Relaxed structures from a DFT study of Si2Cl6 adsorbed on β-Si3N4(0001) with 6.0 OH and 6.0 NH per nm²

They can include metastable forms and reference structures, such as a clean host or a free molecule. Learned potentials proposed many of the starting structures, and made any amorphous part.

A slab (Cl6H36N60O9Si47), relaxed in r2SCAN+rVV10 with the first 60 atoms held:
158
Lattice="13.1581 0 0 -6.5791 11.3953 0 0 0 29" pbc="T T F"
H 10.907 0.976 5
H 6.859 1.361 5
H 1.971 1.461 5
H 4.328 4.775 5
H 0.28 5.159 5
H 8.55 5.26 5
H -2.251 8.573 5
H 6.859 8.957 5
H 1.971 9.058 5
H 4.546 1.866 5.36
H -0.657 2.727 5.36
H 9.268 3.005 5.359
H -2.033 5.664 5.36
H 5.922 6.525 5.36
H 2.689 6.803 5.359
H 4.546 9.463 5.36
H -0.657 10.323 5.36
H -3.89 10.602 5.359
N 8.772 0 6.197
Si 10.487 0.212 6.197
Si 7.731 1.379 6.197
Si 1.52 2.207 6.197
N -0.203 2.392 6.197
N 4.609 2.426 6.197
N 8.752 2.779 6.197
N 2.193 3.798 6.197
Si 3.908 4.011 6.197
Si 1.152 5.177 6.197
Si 8.099 6.006 6.197
N -1.97 6.225 6.197
N 6.376 6.191 6.197
N 2.173 6.577 6.197
N -4.386 7.597 6.197
Si -2.672 7.809 6.197
Si 7.731 8.975 6.197
Si 1.52 9.804 6.197
N -0.203 9.989 6.197
N 4.609 10.023 6.197
N -4.406 10.375 6.197
N 4.386 0 7.649
N 10.985 1.02 7.649
N 1.97 1.372 7.649
N 6.782 1.406 7.649
Si 5.059 1.591 7.649
Si -1.152 2.42 7.649
Si 9.251 3.586 7.649
N -2.193 3.799 7.649
N 4.406 4.818 7.649
N 0.203 5.205 7.649
N 8.549 5.171 7.649
Si -1.52 5.389 7.649
Si 5.427 6.218 7.649
Si 2.672 7.384 7.649
N 4.386 7.597 7.649
N -2.173 8.617 7.649
N 1.97 8.969 7.649
N 6.782 9.003 7.649
Si 5.059 9.188 7.649
Si -1.152 10.017 7.649
Si -3.908 11.183 7.649
Si 10.484 0.205 9.097
Si 7.74 1.387 9.097
Si 1.501 2.211 9.099
N -0.22 2.388 9.104
N 4.607 2.41 9.1
N 8.761 2.79 9.097
N 2.191 3.795 9.122
Si 3.911 4.005 9.102
Si 1.161 5.191 9.1
Si 8.09 6.004 9.093
N -1.958 6.21 9.104
N 6.365 6.201 9.096
N 2.187 6.588 9.097
N -4.383 7.596 9.107
Si -2.665 7.793 9.094
Si 7.733 8.971 9.097
Si 1.506 9.807 9.097
N -0.224 9.996 9.1
N 4.62 10.016 9.1
N -4.394 10.382 9.113
N 2.188 11.393 9.1
N 10.953 1.021 10.537
N 6.792 1.417 10.542
N 4.399 4.827 10.543
N 0.222 5.225 10.548
N 8.563 5.178 10.528
N -2.184 8.614 10.543
N 1.939 8.973 10.541
N 6.791 8.999 10.546
Si -3.893 11.222 10.532
N 1.954 1.372 10.564
Si 5.083 1.605 10.568
Si -1.167 2.394 10.574
Si 9.249 3.595 10.563
Si -1.495 5.376 10.569
Si 5.421 6.225 10.56
Si 2.667 7.41 10.56
Si 5.063 9.204 10.576
Si -1.151 10.003 10.568
N 4.384 0 10.688
N -2.189 3.794 10.669
N 4.383 7.611 10.653
N -0.142 2.385 11.943
N 4.582 2.49 11.941
N 6.456 6.233 11.915
N 4.599 10.104 11.95
Si 10.453 0.245 12.014
Si 7.718 1.359 12.014
Si 1.542 2.255 12.008
N 8.728 2.747 11.973
Si 3.902 4.054 12.005
Si 1.147 5.172 12.018
Si 8.134 5.995 11.994
N -1.975 6.25 11.977
N 2.168 6.547 11.96
Si -2.664 7.809 12.002
Si 7.644 8.813 12.025
Si 1.548 9.813 12.014
N -0.167 9.999 11.973
N -4.473 10.337 12.045
N 8.754 0.003 12.085
N 2.201 3.82 12.129
N -4.354 7.581 12.083
H 2.925 6.488 12.639
H -0.466 10.71 12.642
H -4.996 11.04 12.589
H 4.314 1.898 12.72
H 9.486 2.664 12.651
H -2.414 5.634 12.661
H -3.661 10.15 12.656
H -0.593 2.763 12.771
H 5.967 6.326 12.799
H 4.483 9.524 12.774
O 6.776 1.246 13.341
O 10.811 1.178 13.295
O 2.063 1.376 13.287
H 8.434 4.265 13.297
O 4.377 4.99 13.268
O 8.651 5.209 13.323
H 1.842 8.066 13.302
O -2.285 8.729 13.294
O 6.733 8.82 13.347
H -1.368 9.047 13.275
O 2.051 9.01 13.337
O 0.226 5.131 13.356
H -0.487 5.782 13.368
H 6.17 1.962 13.559
H 11.59 0.949 13.839
H 6.66 9.625 13.901
H 4.14 4.609 14.127
Cl 0.016 0.047 14.881
Si 2.138 1.308 14.93
Cl 4.019 2.454 15.156
Cl -3.563 10.941 15.527
Cl -1.003 3.14 15.678
Si 0.901 2.757 16.328
Cl 1.776 4.589 16.562
Cl 0.819 1.839 18.141

A slab (Cl6H36N60O9Si47), relaxed in r2SCAN+rVV10 with the first 60 atoms held:
158
Lattice="13.1581 0 0 -6.5791 11.3953 0 0 0 29" pbc="T T F"
H 10.907 0.976 5
H 6.859 1.361 5
H 1.971 1.461 5
H 4.328 4.775 5
H 0.28 5.159 5
H 8.55 5.26 5
H -2.251 8.573 5
H 6.859 8.957 5
H 1.971 9.058 5
H 4.546 1.866 5.36
H -0.657 2.727 5.36
H 9.268 3.005 5.359
H -2.033 5.664 5.36
H 5.922 6.525 5.36
H 2.689 6.803 5.359
H 4.546 9.463 5.36
H -0.657 10.323 5.36
H -3.89 10.602 5.359
N 8.772 0 6.197
Si 10.487 0.212 6.197
Si 7.731 1.379 6.197
Si 1.52 2.207 6.197
N -0.203 2.392 6.197
N 4.609 2.426 6.197
N 8.752 2.779 6.197
N 2.193 3.798 6.197
Si 3.908 4.011 6.197
Si 1.152 5.177 6.197
Si 8.099 6.006 6.197
N -1.97 6.225 6.197
N 6.376 6.191 6.197
N 2.173 6.577 6.197
N -4.386 7.597 6.197
Si -2.672 7.809 6.197
Si 7.731 8.975 6.197
Si 1.52 9.804 6.197
N -0.203 9.989 6.197
N 4.609 10.023 6.197
N -4.406 10.375 6.197
N 4.386 0 7.649
N 10.985 1.02 7.649
N 1.97 1.372 7.649
N 6.782 1.406 7.649
Si 5.059 1.591 7.649
Si -1.152 2.42 7.649
Si 9.251 3.586 7.649
N -2.193 3.799 7.649
N 4.406 4.818 7.649
N 0.203 5.205 7.649
N 8.549 5.171 7.649
Si -1.52 5.389 7.649
Si 5.427 6.218 7.649
Si 2.672 7.384 7.649
N 4.386 7.597 7.649
N -2.173 8.617 7.649
N 1.97 8.969 7.649
N 6.782 9.003 7.649
Si 5.059 9.188 7.649
Si -1.152 10.017 7.649
Si -3.908 11.183 7.649
N 8.771 0 9.118
Si 10.491 0.199 9.098
Si 7.738 1.39 9.099
Si 1.505 2.209 9.1
N -0.221 2.395 9.101
N 4.613 2.408 9.101
N 8.764 2.791 9.1
N 2.193 3.798 9.121
Si 3.913 3.996 9.097
Si 1.161 5.189 9.098
Si 8.084 6.008 9.098
N -1.966 6.206 9.099
N 6.359 6.197 9.098
N 2.187 6.59 9.1
N -4.385 7.598 9.119
Si -2.665 7.795 9.098
Si 7.741 8.989 9.097
Si 1.504 9.807 9.098
N -0.222 9.995 9.101
N 4.614 10.007 9.1
N -4.392 10.39 9.102
N 4.415 4.797 10.544
N 0.22 5.226 10.548
N 8.523 5.173 10.548
N -2.162 8.591 10.549
N 1.942 8.974 10.548
N 6.801 9.026 10.548
N 10.993 0.994 10.55
N 1.945 1.379 10.553
N 6.798 1.427 10.551
Si 5.077 1.591 10.569
Si -1.163 2.401 10.566
Si 9.243 3.602 10.564
Si -1.501 5.379 10.56
Si 5.414 6.206 10.56
Si 2.666 7.405 10.563
Si 5.08 9.188 10.565
Si -1.165 10.003 10.566
Si -3.914 11.203 10.568
N 4.385 0.002 10.669
N 10.964 3.793 10.662
N 4.387 7.601 10.663
Si 10.468 0.224 12.018
Si 7.729 1.358 12.018
Si 1.538 2.224 12.018
N -0.163 2.416 11.966
N 4.57 2.457 11.969
N 8.753 2.734 11.971
Si 3.89 4.031 12.014
Si 1.149 5.164 12.018
Si 8.117 6.014 12.014
N -2.017 6.233 11.963
N 6.415 6.221 11.966
N 2.179 6.534 11.965
Si -2.686 7.811 12.012
Si 7.732 8.951 12.013
Si 1.536 9.814 12.016
N -0.168 10.013 11.973
N 4.573 10.046 11.974
N -4.404 10.331 11.975
N 8.771 -0.001 12.135
N -4.383 7.595 12.141
N 2.192 3.805 12.158
H 9.519 2.648 12.638
H -2.478 5.613 12.628
H 2.947 6.445 12.631
H 6.118 6.945 12.62
H 4.105 9.424 12.634
H -3.64 10.247 12.646
H -0.478 10.718 12.643
H 4.14 1.838 12.656
H -0.493 3.088 12.657
H 1.883 0.428 13.223
H 5.269 5.246 13.198
H -0.567 5.787 13.222
H -1.296 8.973 13.239
H 6.018 9.534 13.24
O 10.892 1.093 13.332
O 6.766 1.3 13.335
O 2.063 1.38 13.319
H 6.056 1.958 13.334
H 8.442 4.242 13.265
O 4.354 4.933 13.294
O 0.164 5.154 13.317
O 8.64 5.19 13.321
H 1.869 8.042 13.265
O -2.211 8.657 13.32
O 6.738 8.886 13.306
O 2.066 8.99 13.32
H 11.827 1.339 13.364
Cl -2.612 10.963 15.27
Cl 4.223 2.871 15.577
Cl 0.395 3.075 15.642
Cl -6.359 11.139 15.589
Si 3.416 1.189 16.382
Si 1.069 1.36 16.501
Cl 4.152 0.937 18.262
Cl 0.514 1.357 18.458
